Relaxed structures: Pmc21 InGaN2(110) [wurtzite (10-10)] on P42/mnm MgF2(101)

2 cells of InGaN2(110) on 3 of MgF2(101), with [001] along [10-1]; the film is strained by +2.1% and +0.8% in the plane and −1.1% along its normal. The learned potential PET-MAD placed the film on the substrate, for up to three pairs of terminations. DFT then relaxed up to 6 Å on each side of the interface, with the rest of the substrate held and the rest of the film rigid, and the same atoms of each slab alone.

The strained slab of Pmc21 InGaN2(110) [wurtzite (10-10)] alone (32 Ga, 32 In and 64 N atoms), relaxed in r2SCAN+rVV10:
128
Lattice="0 5.495 0 -13.759 0 0 0 0 34.56" pbc="T T F"
N -10.624 2.62 6.841
N -3.744 2.62 6.841
In -7.365 0.81 6.948
In -0.485 0.81 6.948
N -7.427 2.858 6.913
N -0.547 2.858 6.912
Ga -10.739 0.834 7.163
Ga -3.86 0.834 7.163
In -12.404 3.414 7.623
In -5.524 3.414 7.623
N -9.156 5.368 7.613
N -2.277 5.368 7.613
Ga -9.093 3.398 7.659
Ga -2.213 3.398 7.659
N -12.396 0.086 7.772
N -5.517 0.086 7.772
N -9.142 2.877 9.644
N -2.263 2.877 9.644
Ga -12.443 0.714 9.705
In -9.056 0.7 9.681
Ga -5.564 0.714 9.705
In -2.177 0.7 9.681
N -12.335 2.654 9.7
N -5.455 2.654 9.7
N -10.865 5.397 10.502
N -3.986 5.397 10.502
N -7.205 0.116 10.621
N -0.325 0.116 10.621
Ga -10.787 3.43 10.57
In -7.256 3.418 10.559
Ga -3.907 3.43 10.57
In -0.376 3.418 10.559
In -10.771 0.691 12.499
Ga -7.255 0.703 12.518
In -3.891 0.691 12.499
Ga -0.376 0.703 12.518
N -10.834 2.879 12.475
N -3.954 2.879 12.475
N -7.17 2.659 12.574
N -0.29 2.659 12.574
Ga -12.482 3.443 13.439
Ga -5.602 3.443 13.439
N -12.567 5.403 13.379
N -5.687 5.403 13.379
N -8.911 0.135 13.483
N -2.031 0.135 13.483
In -8.969 3.446 13.454
In -2.09 3.446 13.454
N -12.526 2.879 15.342
N -5.647 2.879 15.342
In -12.463 0.691 15.367
Ga -8.948 0.703 15.385
In -5.584 0.691 15.367
Ga -2.068 0.703 15.385
N -8.863 2.659 15.441
N -1.983 2.659 15.441
N -7.38 5.403 16.247
N -0.5 5.403 16.247
In -10.662 3.446 16.322
Ga -7.295 3.443 16.306
In -3.782 3.446 16.322
Ga -0.415 3.443 16.306
N -10.604 0.135 16.35
N -3.724 0.135 16.35
In -7.277 0.691 18.234
In -0.397 0.691 18.234
N -7.34 2.879 18.21
N -0.46 2.879 18.21
Ga -10.641 0.703 18.253
Ga -3.761 0.703 18.253
N -10.555 2.659 18.309
N -3.676 2.659 18.309
N -9.073 5.403 19.115
N -2.193 5.403 19.115
N -12.296 0.135 19.218
N -5.417 0.135 19.218
In -12.355 3.446 19.189
Ga -8.988 3.443 19.174
In -5.475 3.446 19.189
Ga -2.108 3.443 19.174
Ga -12.333 0.703 21.121
In -8.969 0.691 21.102
Ga -5.454 0.703 21.121
In -2.09 0.691 21.102
N -9.032 2.879 21.078
N -2.153 2.879 21.078
N -12.248 2.659 21.177
N -5.369 2.659 21.177
Ga -10.68 3.443 22.042
Ga -3.801 3.443 22.042
N -10.765 5.403 21.982
N -3.886 5.403 21.982
N -7.11 0.135 22.086
N -0.23 0.135 22.086
In -7.168 3.446 22.057
In -0.288 3.446 22.057
N -10.737 2.864 23.943
N -3.857 2.864 23.943
In -10.678 0.671 23.996
Ga -7.154 0.682 23.986
In -3.798 0.671 23.996
Ga -0.274 0.682 23.986
N -7.075 2.649 24.051
N -0.196 2.649 24.051
N -8.796 0.132 24.922
N -1.917 0.132 24.922
In -8.882 3.446 24.874
In -2.002 3.446 24.874
Ga -12.38 3.46 24.851
Ga -5.5 3.46 24.851
N -12.481 5.401 24.86
N -5.601 5.401 24.86
N -12.428 2.828 26.79
N -5.548 2.828 26.79
Ga -8.843 0.643 26.899
Ga -1.963 0.643 26.899
In -12.408 0.657 26.933
In -5.529 0.657 26.933
N -8.774 2.614 26.952
N -1.895 2.614 26.952
Ga -7.199 3.575 27.409
Ga -0.319 3.575 27.409
In -10.573 3.552 27.6
In -3.694 3.552 27.6
N -10.508 0.103 27.658
N -3.628 0.103 27.658
N -7.311 5.361 27.722
N -0.432 5.361 27.722
